Relaxed structures from a DFT study of an adatom of Sn on free-standing monolayer 2H-MoTe2

They can include metastable forms and reference structures, such as a clean host or a free molecule. Learned potentials proposed many of the starting structures, and made any amorphous part.

A slab (Mo36SnTe72, charge +2), relaxed in HSE06:
109
Lattice="21.0747 0 0 -10.5374 18.2512 0 0 0 20" pbc="T T F"
Te 3.516 2.024 7.233
Te 7.027 2.03 7.209
Te 10.535 2.03 7.208
Te 14.046 2.024 7.233
Te -1.756 5.047 7.238
Te 1.758 5.067 7.217
Te 5.271 5.069 7.213
Te 8.781 5.067 7.209
Te 12.291 5.069 7.213
Te 15.803 5.067 7.217
Te -3.516 8.11 7.22
Te 0.003 8.11 7.22
Te 3.516 8.112 7.217
Te 7.03 8.111 7.233
Te 10.531 8.111 7.233
Te 14.046 8.112 7.217
Te -5.289 11.166 7.238
Te -1.756 11.158 7.22
Te 1.776 11.166 7.238
Te -3.514 14.2 7.217
Te 0.001 14.2 7.217
Te -5.271 17.243 7.233
Te -1.756 17.241 7.213
Te 1.758 17.243 7.233
Te 0.009 2.006 7.259
Te 17.553 2.006 7.26
Te 8.781 11.147 7.257
Te 5.293 11.158 7.26
Te 12.269 11.158 7.26
Te -7.04 14.215 7.26
Te 3.528 14.215 7.26
Te -8.776 17.241 7.257
Te 5.263 17.241 7.257
Te 7.053 14.212 7.373
Te 10.509 14.212 7.373
Te 8.781 17.205 7.373
Mo 3.519 0.004 9.041
Mo 7.031 0.008 9.006
Mo 10.531 0.009 9.006
Mo 14.043 0.004 9.041
Mo 5.278 3.044 9.006
Mo 8.781 3.042 9
Mo 12.283 3.043 9.006
Mo 19.318 3.017 9.042
Mo 1.768 3.053 9.024
Mo 15.794 3.053 9.024
Mo 0.006 6.079 9.011
Mo 3.515 6.083 9.006
Mo 7.029 6.075 9.007
Mo 10.533 6.075 9.006
Mo 14.047 6.083 9.006
Mo 17.556 6.079 9.011
Mo -1.756 9.126 9.006
Mo 1.763 9.123 9.011
Mo 5.265 9.11 9.024
Mo 8.781 9.119 9.042
Mo 12.297 9.11 9.024
Mo 15.798 9.123 9.011
Mo -3.514 12.176 9.011
Mo 0.001 12.176 9.011
Mo 3.534 12.181 9.042
Mo 14.028 12.181 9.042
Mo -5.254 15.215 9.024
Mo -1.756 15.213 9.006
Mo 1.741 15.215 9.024
Mo 0.062 0.002 9.086
Mo 17.5 0.002 9.086
Mo 7.055 12.113 9.086
Mo 10.507 12.113 9.086
Mo -8.749 15.263 9.086
Mo 5.236 15.263 9.086
Mo 8.781 15.21 9.211
Te 7.034 2.034 10.797
Te 10.528 2.034 10.797
Te 0.034 2.074 10.837
Te 3.537 2.052 10.811
Te 14.025 2.052 10.811
Te 17.528 2.074 10.837
Te -1.756 5.078 10.803
Te 1.765 5.086 10.806
Te 5.272 5.068 10.796
Te 8.781 5.06 10.797
Te 12.29 5.068 10.796
Te 15.797 5.086 10.806
Te -3.511 8.113 10.796
Te -0.001 8.113 10.796
Te 3.503 8.096 10.806
Te 7.017 8.079 10.811
Te 10.545 8.079 10.811
Te 14.059 8.096 10.806
Te 5.245 11.102 10.837
Te 12.316 11.102 10.837
Te -5.262 11.15 10.803
Te -1.756 11.153 10.796
Te 1.75 11.15 10.803
Te -6.968 14.202 10.837
Te -3.495 14.196 10.806
Te -0.018 14.196 10.806
Te 3.456 14.202 10.837
Te -5.236 17.247 10.811
Te -1.756 17.242 10.796
Te 1.724 17.247 10.811
Te 8.781 11.08 10.888
Te 6.895 14.121 10.871
Te 10.667 14.121 10.872
Te -8.717 17.275 10.887
Te 5.204 17.275 10.887
Te 8.781 17.387 10.871
Sn 8.78 15.21 12.792

A slab (Mo36SnTe72, charge +1, net moment 1 μB), relaxed in HSE06:
109
Lattice="21.0747 0 0 -10.5374 18.2512 0 0 0 20" pbc="T T F"
Te -0.016 2.033 7.024
Te 3.505 2.025 7.039
Te 7.011 2.027 7.035
Te 10.522 2.028 7.028
Te 14.033 2.027 7.038
Te 17.539 2.025 7.04
Te -1.777 5.067 7.028
Te 1.745 5.068 7.026
Te 5.256 5.067 7.023
Te 8.766 5.066 7.023
Te 12.277 5.066 7.022
Te 15.787 5.066 7.024
Te -3.529 8.111 7.021
Te -0.016 8.112 7.02
Te 3.497 8.112 7.022
Te 7.008 8.108 7.02
Te 10.522 8.105 7.017
Te 14.035 8.107 7.021
Te 8.763 11.147 7.028
Te 12.28 11.146 7.026
Te -5.284 11.152 7.023
Te -1.773 11.158 7.027
Te 1.742 11.159 7.026
Te 5.252 11.153 7.023
Te -7.045 14.193 7.04
Te -3.537 14.204 7.04
Te -0.016 14.201 7.031
Te 3.505 14.204 7.042
Te 7.012 14.194 7.04
Te 10.521 14.178 7.022
Te -5.286 17.248 7.044
Te -1.772 17.24 7.034
Te 1.741 17.24 7.034
Te 5.254 17.248 7.045
Te -8.79 17.237 7.075
Te 8.758 17.237 7.079
Mo -0.014 0.041 8.834
Mo 7.013 0 8.829
Mo 10.522 0.004 8.822
Mo 14.03 -0.001 8.83
Mo 1.741 3.039 8.819
Mo 5.256 3.049 8.824
Mo 8.768 3.043 8.817
Mo 12.275 3.044 8.818
Mo 15.789 3.049 8.825
Mo 19.302 3.036 8.82
Mo -0.015 6.083 8.81
Mo 3.503 6.083 8.811
Mo 7.01 6.082 8.81
Mo 10.522 6.083 8.809
Mo 14.033 6.081 8.811
Mo 17.54 6.084 8.812
Mo -1.772 9.124 8.81
Mo 1.74 9.125 8.81
Mo 5.254 9.125 8.81
Mo 8.767 9.116 8.809
Mo 12.276 9.116 8.809
Mo 15.79 9.125 8.81
Mo -3.534 12.166 8.816
Mo -0.016 12.171 8.815
Mo 3.502 12.165 8.817
Mo 7.005 12.16 8.819
Mo 10.523 12.158 8.817
Mo 14.037 12.159 8.818
Mo -5.298 15.222 8.832
Mo -1.771 15.214 8.823
Mo 1.739 15.215 8.823
Mo 5.266 15.222 8.833
Mo 8.787 15.165 8.834
Mo 12.254 15.168 8.833
Mo 3.52 0.021 8.85
Mo 17.52 0.023 8.852
Te 7.017 2.036 10.611
Te 10.521 2.032 10.609
Te 14.026 2.036 10.611
Te -0.014 2.062 10.621
Te 3.508 2.058 10.622
Te 17.535 2.058 10.625
Te -1.775 5.079 10.599
Te 1.744 5.079 10.599
Te 5.258 5.082 10.606
Te 8.767 5.073 10.601
Te 12.275 5.073 10.602
Te 15.785 5.082 10.607
Te -3.529 8.113 10.599
Te -0.016 8.113 10.598
Te 3.497 8.113 10.597
Te 7.009 8.108 10.598
Te 10.521 8.105 10.599
Te 14.034 8.108 10.598
Te -5.281 11.143 10.606
Te 5.25 11.143 10.607
Te 8.763 11.134 10.6
Te 12.281 11.133 10.602
Te -1.772 11.152 10.6
Te 1.74 11.151 10.601
Te -7.038 14.173 10.614
Te -3.529 14.194 10.607
Te -0.016 14.193 10.609
Te 3.497 14.193 10.607
Te 7.006 14.173 10.616
Te 10.522 14.151 10.633
Te -8.799 17.215 10.586
Te -5.261 17.241 10.628
Te -1.764 17.238 10.613
Te 1.732 17.238 10.615
Te 5.229 17.24 10.63
Te 8.77 17.216 10.583
Sn 10.518 17.314 12.983

A slab (Mo36SnTe72, charge +1, net moment 1 μB), relaxed in HSE06:
109
Lattice="21.0747 0 0 -10.5374 18.2512 0 0 0 20" pbc="T T F"
Te -0.003 2.021 7.038
Te 3.51 2.027 7.028
Te 7.022 2.025 7.018
Te 10.532 2.025 7.023
Te 14.042 2.023 7.036
Te 17.546 2.016 7.043
Te -1.767 5.053 7.04
Te 1.75 5.066 7.023
Te 5.265 5.067 7.022
Te 8.777 5.065 7.024
Te 12.286 5.064 7.027
Te 15.796 5.063 7.033
Te -3.525 8.104 7.03
Te -0.01 8.103 7.027
Te 3.506 8.106 7.024
Te 7.021 8.105 7.026
Te 10.531 8.106 7.037
Te 14.039 8.105 7.034
Te -1.768 11.147 7.027
Te 1.75 11.148 7.022
Te 5.266 11.145 7.03
Te 8.78 11.142 7.041
Te 12.276 11.143 7.045
Te -5.287 11.151 7.04
Te -7.031 14.193 7.039
Te -3.518 14.19 7.023
Te -0.007 14.19 7.023
Te 3.506 14.195 7.03
Te 7.012 14.186 7.024
Te -8.774 17.24 7.02
Te -5.269 17.233 7.028
Te -1.76 17.233 7.022
Te 1.749 17.235 7.024
Te 5.259 17.239 7.039
Te 10.535 14.182 7.073
Te 8.77 17.239 7.073
Mo 7.024 0.001 8.81
Mo 17.522 0.005 8.849
Mo 1.753 3.044 8.818
Mo 5.27 3.039 8.81
Mo 8.774 3.036 8.811
Mo 12.283 3.039 8.818
Mo 15.797 3.04 8.828
Mo 19.307 3.018 8.83
Mo -0.003 6.074 8.816
Mo 3.506 6.078 8.812
Mo 7.02 6.078 8.813
Mo 10.531 6.074 8.818
Mo 14.039 6.076 8.821
Mo 17.55 6.077 8.821
Mo -1.767 9.118 8.815
Mo 1.749 9.121 8.812
Mo 5.265 9.115 8.815
Mo 8.768 9.114 8.827
Mo 12.288 9.117 8.83
Mo 15.795 9.117 8.822
Mo -3.521 12.168 8.817
Mo -0.006 12.162 8.811
Mo 3.506 12.162 8.813
Mo 7.022 12.164 8.822
Mo 14.025 12.167 8.832
Mo -8.764 15.244 8.831
Mo -5.267 15.204 8.819
Mo -1.763 15.205 8.811
Mo 1.746 15.21 8.814
Mo 5.266 15.208 8.821
Mo 8.74 15.183 8.829
Mo -10.497 18.248 8.83
Mo -7.025 18.249 8.817
Mo -0.006 18.248 8.812
Mo 3.498 18.243 8.825
Mo 10.523 12.13 8.851
Te 0.009 2.035 10.613
Te 3.519 2.034 10.601
Te 7.023 2.025 10.601
Te 10.526 2.023 10.602
Te 14.032 2.026 10.61
Te 17.54 2.042 10.627
Te -1.762 5.064 10.605
Te 1.755 5.071 10.607
Te 5.264 5.065 10.599
Te 8.772 5.06 10.602
Te 12.283 5.062 10.609
Te 15.794 5.071 10.613
Te -3.518 8.107 10.609
Te -0.006 8.107 10.601
Te 3.504 8.105 10.6
Te 7.01 8.095 10.609
Te 10.528 8.094 10.612
Te 14.046 8.098 10.614
Te -5.275 11.149 10.607
Te -1.762 11.148 10.601
Te 1.748 11.147 10.601
Te 5.256 11.141 10.602
Te 8.755 11.123 10.625
Te 12.296 11.126 10.629
Te -7.013 14.198 10.614
Te -3.51 14.192 10.607
Te -0.009 14.189 10.6
Te 3.497 14.189 10.601
Te 6.993 14.176 10.621
Te 10.546 14.205 10.582
Te -5.259 17.239 10.602
Te -1.761 17.234 10.599
Te 1.736 17.231 10.608
Te 5.23 17.228 10.624
Te 8.795 17.238 10.578
Te -8.754 17.252 10.631
Sn 9.562 15.665 12.982

A slab (Mo36SnTe72), relaxed in HSE06:
109
Lattice="21.0747 0 0 -10.5374 18.2512 0 0 0 20" pbc="T T F"
Te 0.025 2.027 7.02
Te 5.259 17.217 7.034
Te 3.523 2.014 7.071
Te 7.035 2.014 7.071
Te 10.546 2.018 7.072
Te 14.063 2.021 7.09
Te 17.573 2.024 7.112
Te -1.751 5.056 7.087
Te 1.763 5.063 7.071
Te 5.279 5.06 7.062
Te 8.79 5.059 7.076
Te 12.302 5.058 7.088
Te 15.804 5.054 7.086
Te -3.51 8.091 7.093
Te 0.003 8.103 7.069
Te 3.518 8.104 7.072
Te 7.033 8.102 7.076
Te 10.544 8.1 7.08
Te 14.055 8.098 7.09
Te -5.267 11.139 7.083
Te -1.755 11.139 7.081
Te 1.761 11.143 7.075
Te 5.278 11.142 7.071
Te 8.789 11.143 7.088
Te 12.298 11.141 7.089
Te -7.028 14.185 7.093
Te -3.511 14.18 7.081
Te 0.004 14.182 7.069
Te 3.52 14.181 7.075
Te 7.038 14.187 7.089
Te 10.536 14.179 7.085
Te -8.777 17.226 7.086
Te -5.261 17.221 7.068
Te -1.75 17.223 7.075
Te 1.761 17.228 7.075
Te 8.797 17.226 7.112
Mo 1.749 3.022 8.845
Mo 0.028 0.071 8.856
Mo -1.668 3.007 8.856
Mo 5.28 3.038 8.853
Mo 8.791 3.027 8.86
Mo 12.292 3.024 8.871
Mo 15.79 3.05 8.891
Mo 0.009 6.085 8.861
Mo 3.528 6.072 8.853
Mo 7.028 6.07 8.859
Mo 10.542 6.075 8.869
Mo 14.059 6.071 8.879
Mo 17.551 6.056 8.879
Mo -5.265 9.116 8.876
Mo -1.744 9.11 8.868
Mo 1.757 9.113 8.86
Mo 5.275 9.118 8.86
Mo 8.789 9.11 8.868
Mo 12.294 9.111 8.874
Mo -7.018 12.152 8.875
Mo -3.512 12.152 8.869
Mo 0.005 12.16 8.862
Mo 3.523 12.15 8.86
Mo 7.022 12.152 8.87
Mo 10.545 12.158 8.878
Mo -5.262 15.205 8.867
Mo -1.747 15.194 8.861
Mo 1.757 15.194 8.857
Mo 5.272 15.217 8.857
Mo 8.794 15.167 8.89
Mo 12.277 15.19 8.877
Mo -7.005 18.235 8.86
Mo -3.51 18.235 8.859
Mo 0.004 18.246 8.861
Mo 3.533 18.227 8.858
Mo 6.963 18.2 8.852
Te 3.52 2.022 10.635
Te 7.028 2.016 10.643
Te 17.595 1.996 10.63
Te -1.734 5.046 10.642
Te 1.769 5.055 10.636
Te 5.274 5.057 10.646
Te 8.782 5.055 10.648
Te 3.518 8.097 10.643
Te 7.026 8.096 10.648
Te 1.762 11.142 10.646
Te 3.517 14.185 10.643
Te -8.777 17.245 10.641
Te -1.75 17.225 10.646
Te 1.762 17.223 10.643
Te 8.784 17.258 10.63
Te 0.02 2.024 10.701
Te 10.535 2.013 10.656
Te 14.041 2.004 10.66
Te 12.292 5.055 10.658
Te 15.802 5.07 10.681
Te -3.502 8.096 10.656
Te 0.011 8.101 10.657
Te 10.539 8.097 10.66
Te 14.052 8.103 10.662
Te -5.261 11.143 10.664
Te -1.748 11.142 10.651
Te 5.268 11.136 10.655
Te 8.781 11.137 10.657
Te 12.301 11.137 10.662
Te -7.02 14.189 10.655
Te -3.505 14.185 10.651
Te 0.007 14.184 10.651
Te 7.013 14.176 10.659
Te 10.549 14.168 10.68
Te -5.259 17.229 10.656
Te 5.265 17.22 10.678
Sn 18.457 0.501 12.98

A slab (Mo36SnTe72, net moment 2 μB), relaxed in HSE06:
109
Lattice="21.0747 0 0 -10.5374 18.2512 0 0 0 20" pbc="T T F"
Te -0.019 2.039 6.821
Te 3.5 2.039 6.822
Te 7.008 2.028 6.841
Te 10.522 2.028 6.833
Te 14.034 2.028 6.833
Te 17.548 2.028 6.841
Te -1.773 5.074 6.833
Te 1.741 5.068 6.845
Te 5.254 5.074 6.833
Te 8.766 5.071 6.833
Te 12.278 5.07 6.837
Te 15.791 5.071 6.833
Te -3.527 8.113 6.839
Te -0.015 8.113 6.837
Te 3.496 8.113 6.837
Te 7.008 8.113 6.839
Te 10.521 8.112 6.833
Te 14.035 8.112 6.833
Te -5.281 11.152 6.833
Te -1.771 11.154 6.837
Te 1.741 11.154 6.842
Te 5.252 11.154 6.837
Te 8.763 11.152 6.833
Te 12.278 11.155 6.841
Te -7.034 14.188 6.821
Te -3.53 14.197 6.845
Te -0.015 14.195 6.837
Te 3.497 14.195 6.837
Te 7.012 14.197 6.845
Te 10.515 14.188 6.821
Te -5.274 17.236 6.822
Te -1.768 17.237 6.833
Te 1.741 17.236 6.839
Te 5.249 17.237 6.833
Te 8.755 17.236 6.821
Te -8.797 17.238 6.864
Mo 3.541 0.026 8.613
Mo 10.52 0.002 8.623
Mo 14.036 0.003 8.623
Mo 21.015 0.026 8.613
Mo 1.741 3.026 8.623
Mo 5.245 3.049 8.621
Mo 8.77 3.045 8.621
Mo 12.278 3.04 8.622
Mo 15.786 3.045 8.621
Mo 19.311 3.049 8.621
Mo -0.022 6.086 8.625
Mo 3.503 6.086 8.625
Mo 7.01 6.082 8.623
Mo 10.519 6.086 8.621
Mo 14.037 6.086 8.622
Mo 17.546 6.082 8.623
Mo -1.769 9.128 8.625
Mo 1.741 9.123 8.626
Mo 5.25 9.128 8.625
Mo 8.768 9.127 8.623
Mo 12.278 9.121 8.621
Mo 15.788 9.127 8.623
Mo -3.529 12.162 8.625
Mo -0.018 12.17 8.626
Mo 3.5 12.17 8.626
Mo 7.011 12.162 8.625
Mo 10.512 12.172 8.621
Mo 14.044 12.172 8.621
Mo -5.298 15.218 8.623
Mo -1.767 15.214 8.625
Mo 1.741 15.206 8.625
Mo 5.248 15.214 8.625
Mo 8.779 15.218 8.623
Mo 12.278 15.159 8.613
Mo -3.526 18.242 8.621
Mo 7.008 18.242 8.621
Te -8.797 17.238 10.333
Te -0.021 2.031 10.42
Te 3.502 2.031 10.42
Te 7.009 2.029 10.402
Te 10.522 2.029 10.411
Te 14.034 2.029 10.411
Te 17.547 2.029 10.402
Te -1.774 5.071 10.413
Te 1.741 5.065 10.404
Te 5.255 5.072 10.413
Te 8.767 5.07 10.411
Te 12.278 5.07 10.406
Te 15.79 5.07 10.411
Te -3.529 8.112 10.408
Te -0.016 8.112 10.414
Te 3.497 8.112 10.414
Te 7.01 8.112 10.408
Te 10.523 8.111 10.41
Te 14.034 8.112 10.411
Te -5.284 11.152 10.413
Te -1.772 11.154 10.414
Te 1.741 11.154 10.411
Te 5.254 11.154 10.414
Te 8.766 11.152 10.413
Te 12.278 11.154 10.402
Te -7.04 14.19 10.42
Te -3.532 14.198 10.404
Te -0.016 14.196 10.414
Te 3.497 14.196 10.414
Te 7.014 14.199 10.404
Te 10.522 14.19 10.42
Te -5.279 17.241 10.42
Te -1.77 17.239 10.413
Te 1.741 17.239 10.408
Te 5.251 17.239 10.413
Te 8.761 17.241 10.42
Sn -8.834 17.257 13.179

A slab (Mo36SnTe72, net moment 2 μB), relaxed in HSE06:
109
Lattice="21.0747 0 0 -10.5374 18.2512 0 0 0 20" pbc="T T F"
Te 0.005 2.039 6.822
Te 3.513 2.028 6.842
Te 7.027 2.029 6.833
Te 10.539 2.029 6.833
Te 14.053 2.028 6.842
Te 17.561 2.039 6.822
Te -1.754 5.068 6.846
Te 1.759 5.074 6.834
Te 5.271 5.071 6.833
Te 8.783 5.071 6.837
Te 12.296 5.071 6.833
Te 15.807 5.074 6.833
Te -3.51 8.113 6.837
Te 0.001 8.113 6.837
Te 3.513 8.113 6.839
Te 7.026 8.113 6.833
Te 10.54 8.113 6.833
Te 14.053 8.113 6.839
Te -5.266 11.155 6.837
Te -1.754 11.155 6.842
Te 1.758 11.155 6.837
Te 5.268 11.152 6.833
Te 8.783 11.156 6.841
Te 12.298 11.152 6.833
Te -7.025 14.198 6.845
Te -3.51 14.196 6.837
Te 0.002 14.196 6.837
Te 3.517 14.198 6.845
Te 7.02 14.189 6.822
Te 10.546 14.189 6.822
Te -8.769 17.236 6.822
Te -5.263 17.237 6.833
Te -1.754 17.237 6.839
Te 1.755 17.237 6.833
Te 5.26 17.236 6.822
Te 8.783 17.238 6.864
Mo 0.046 0.026 8.614
Mo 7.025 0.003 8.623
Mo 10.541 0.003 8.623
Mo 17.52 0.026 8.614
Mo 1.75 3.05 8.622
Mo 5.275 3.046 8.622
Mo 8.783 3.04 8.622
Mo 12.291 3.046 8.621
Mo 15.816 3.05 8.622
Mo 19.32 3.027 8.624
Mo 0.008 6.087 8.625
Mo 3.515 6.082 8.623
Mo 7.024 6.086 8.622
Mo 10.542 6.086 8.622
Mo 14.051 6.082 8.623
Mo 17.558 6.087 8.625
Mo -5.263 9.129 8.625
Mo -1.754 9.123 8.626
Mo 1.755 9.128 8.625
Mo 5.273 9.127 8.623
Mo 8.783 9.121 8.621
Mo 12.293 9.127 8.623
Mo -7.024 12.162 8.625
Mo -3.513 12.17 8.626
Mo 0.005 12.17 8.626
Mo 3.516 12.162 8.625
Mo 7.017 12.172 8.621
Mo 10.549 12.173 8.621
Mo -5.262 15.215 8.625
Mo -1.754 15.207 8.625
Mo 1.753 15.215 8.625
Mo 5.285 15.219 8.624
Mo 8.783 15.159 8.613
Mo 12.282 15.218 8.624
Mo -7.021 18.242 8.622
Mo 3.513 18.242 8.621
Te 8.783 17.238 10.333
Te 0.007 2.032 10.421
Te 3.515 2.029 10.402
Te 7.027 2.03 10.411
Te 10.539 2.03 10.411
Te 14.052 2.029 10.402
Te 17.559 2.032 10.421
Te -1.754 5.066 10.405
Te 1.76 5.072 10.414
Te 5.272 5.071 10.411
Te 8.783 5.071 10.406
Te 12.295 5.071 10.411
Te 15.806 5.072 10.413
Te -3.511 8.112 10.414
Te 0.002 8.112 10.414
Te 3.515 8.112 10.408
Te 7.028 8.112 10.411
Te 10.539 8.112 10.411
Te 14.051 8.112 10.408
Te -5.267 11.155 10.414
Te -1.754 11.155 10.41
Te 1.759 11.155 10.414
Te 5.271 11.152 10.413
Te 8.783 11.154 10.402
Te 12.296 11.152 10.413
Te -7.027 14.199 10.405
Te -3.511 14.197 10.414
Te 0.002 14.197 10.414
Te 3.519 14.199 10.404
Te 7.027 14.191 10.42
Te 10.539 14.191 10.42
Te -8.774 17.241 10.421
Te -5.264 17.24 10.413
Te -1.754 17.239 10.408
Te 1.756 17.24 10.413
Te 5.266 17.241 10.42
Sn 8.798 17.222 13.178

A slab (Mo36SnTe72, charge -1, net moment 1 μB), relaxed in HSE06:
109
Lattice="21.0747 0 0 -10.5374 18.2512 0 0 0 20" pbc="T T F"
Te 0.016 2.11 6.844
Te 6.973 14.161 6.844
Te 7.026 2.039 6.906
Te 10.544 2.038 6.9
Te 14.07 2.03 6.921
Te 17.581 2.045 6.886
Te 3.505 2.053 6.92
Te -1.753 5.087 6.928
Te 1.763 5.109 6.902
Te 5.271 5.087 6.903
Te 8.786 5.081 6.909
Te 12.301 5.08 6.9
Te 15.813 5.085 6.897
Te -3.508 8.127 6.903
Te -0.001 8.132 6.904
Te 3.507 8.129 6.91
Te 7.023 8.122 6.903
Te 10.54 8.127 6.906
Te 14.056 8.122 6.91
Te 5.251 11.149 6.902
Te -5.261 11.162 6.907
Te -1.753 11.166 6.912
Te 1.75 11.165 6.904
Te 8.768 11.168 6.92
Te 12.3 11.165 6.905
Te -6.997 14.193 6.89
Te -3.504 14.206 6.907
Te 0.001 14.204 6.903
Te 3.511 14.205 6.928
Te 10.55 14.201 6.917
Te -8.767 17.245 6.917
Te -5.263 17.247 6.906
Te -1.749 17.248 6.91
Te 1.759 17.244 6.897
Te 5.275 17.233 6.886
Te 8.828 17.224 6.995
Mo 3.532 0.015 8.692
Mo 7.03 0.011 8.691
Mo 10.551 0.014 8.69
Mo 17.507 0.046 8.679
Mo 0.092 0.191 8.687
Mo -1.734 3.034 8.695
Mo 8.788 3.047 8.689
Mo 1.734 3.096 8.693
Mo 5.276 3.067 8.691
Mo 12.295 3.055 8.687
Mo 15.843 3.067 8.687
Mo -3.525 6.109 8.694
Mo 0.016 6.117 8.696
Mo 3.519 6.103 8.694
Mo 7.025 6.098 8.691
Mo 10.548 6.096 8.689
Mo 14.057 6.086 8.69
Mo -5.257 9.136 8.694
Mo -1.754 9.136 8.696
Mo 1.747 9.145 8.696
Mo 5.267 9.131 8.694
Mo 8.775 9.128 8.691
Mo 12.299 9.137 8.691
Mo -7.011 12.177 8.694
Mo -3.508 12.179 8.695
Mo 0.004 12.182 8.696
Mo 3.503 12.158 8.696
Mo 6.979 12.181 8.693
Mo 10.547 12.164 8.692
Mo 8.673 15.055 8.687
Mo -8.718 15.187 8.694
Mo -5.258 15.213 8.694
Mo -1.748 15.215 8.694
Mo 1.74 15.228 8.694
Mo 5.299 15.215 8.694
Mo 3.521 18.228 8.687
Te 8.826 17.225 10.328
Te 7.027 2.04 10.476
Te 10.546 2.039 10.477
Te 14.068 2.031 10.455
Te 17.577 2.033 10.494
Te 0.015 2.102 10.546
Te 3.508 2.053 10.465
Te -1.755 5.085 10.463
Te 1.765 5.106 10.488
Te 5.274 5.086 10.482
Te 8.788 5.08 10.471
Te 12.3 5.077 10.477
Te 15.811 5.08 10.484
Te -3.51 8.126 10.487
Te -0.001 8.132 10.489
Te 3.509 8.128 10.48
Te 7.026 8.12 10.482
Te 10.54 8.125 10.476
Te 14.055 8.119 10.474
Te 5.253 11.149 10.488
Te -5.262 11.161 10.481
Te -1.754 11.166 10.48
Te 1.75 11.166 10.489
Te 8.769 11.167 10.465
Te 12.299 11.163 10.48
Te -6.997 14.194 10.499
Te -3.504 14.207 10.481
Te 0.001 14.207 10.487
Te 3.512 14.208 10.463
Te 6.98 14.166 10.546
Te 10.545 14.199 10.467
Te -5.262 17.249 10.479
Te 1.762 17.249 10.484
Te 5.284 17.242 10.494
Te -8.768 17.25 10.468
Te -1.748 17.25 10.473
Sn 8.459 17.435 13.156

A slab (Mo36SnTe72, charge -1, net moment 3 μB), relaxed in HSE06:
109
Lattice="21.0747 0 0 -10.5374 18.2512 0 0 0 20" pbc="T T F"
Te 0.015 2.101 6.845
Te 6.969 14.146 6.846
Te 3.504 2.039 6.92
Te 7.025 2.025 6.905
Te 10.543 2.025 6.901
Te 14.067 2.018 6.921
Te 17.579 2.031 6.888
Te -1.756 5.075 6.926
Te 1.762 5.1 6.896
Te 5.27 5.074 6.901
Te 8.785 5.067 6.908
Te 12.299 5.066 6.901
Te 15.811 5.07 6.899
Te -3.51 8.114 6.901
Te -0.004 8.12 6.901
Te 3.505 8.116 6.906
Te 7.022 8.109 6.901
Te 10.54 8.113 6.905
Te 14.054 8.108 6.91
Te -5.262 11.148 6.907
Te 5.246 11.134 6.896
Te -1.755 11.153 6.909
Te 1.747 11.153 6.901
Te 8.767 11.156 6.921
Te 12.299 11.153 6.908
Te -6.994 14.177 6.887
Te -3.504 14.192 6.907
Te -0.001 14.192 6.901
Te 3.508 14.192 6.926
Te 10.548 14.189 6.922
Te -8.77 17.231 6.921
Te -5.265 17.233 6.907
Te -1.751 17.235 6.91
Te 1.758 17.232 6.899
Te 5.274 17.221 6.888
Te 8.832 17.208 7.004
Mo 3.531 0.001 8.694
Mo 10.55 0.001 8.69
Mo 17.507 0.032 8.68
Mo 0.094 0.183 8.694
Mo -1.737 3.025 8.695
Mo 8.786 3.034 8.689
Mo 12.293 3.042 8.688
Mo 1.735 3.093 8.69
Mo 5.275 3.054 8.69
Mo 15.839 3.052 8.688
Mo 0.015 6.105 8.693
Mo 3.516 6.092 8.69
Mo 7.023 6.085 8.689
Mo 10.546 6.083 8.689
Mo 14.055 6.072 8.691
Mo 17.548 6.097 8.693
Mo -5.259 9.122 8.693
Mo -1.757 9.123 8.694
Mo 1.745 9.132 8.693
Mo 5.263 9.118 8.691
Mo 8.774 9.114 8.69
Mo 12.298 9.123 8.692
Mo 3.501 12.144 8.693
Mo -7.01 12.164 8.694
Mo -3.508 12.165 8.694
Mo 0.002 12.169 8.694
Mo 6.97 12.161 8.691
Mo 10.546 12.151 8.695
Mo 8.669 15.037 8.695
Mo -8.708 15.167 8.696
Mo -5.258 15.198 8.694
Mo -1.748 15.203 8.693
Mo 1.738 15.215 8.693
Mo 5.293 15.201 8.695
Mo -3.508 18.248 8.691
Mo 3.521 18.217 8.688
Te 8.83 17.21 10.328
Te 3.505 2.042 10.462
Te 7.025 2.027 10.475
Te 10.544 2.026 10.477
Te 14.065 2.019 10.458
Te 17.577 2.019 10.493
Te 0.02 2.104 10.544
Te -1.756 5.075 10.463
Te 1.764 5.099 10.487
Te 5.271 5.074 10.478
Te 8.785 5.067 10.47
Te 12.298 5.065 10.478
Te 15.81 5.067 10.484
Te -3.511 8.113 10.486
Te -0.003 8.119 10.486
Te 3.507 8.115 10.476
Te 7.023 8.107 10.479
Te 10.538 8.112 10.476
Te 14.053 8.106 10.474
Te -5.262 11.147 10.481
Te 5.247 11.132 10.488
Te -1.755 11.152 10.479
Te 1.748 11.152 10.486
Te 8.765 11.153 10.463
Te 12.299 11.15 10.48
Te 6.968 14.14 10.545
Te -6.993 14.177 10.504
Te -3.503 14.193 10.481
Te -0.001 14.193 10.486
Te 3.508 14.193 10.463
Te 10.549 14.186 10.471
Te -8.767 17.232 10.471
Te -5.263 17.234 10.48
Te -1.749 17.237 10.474
Te 1.76 17.235 10.484
Te 5.283 17.229 10.493
Sn 8.503 17.432 13.155
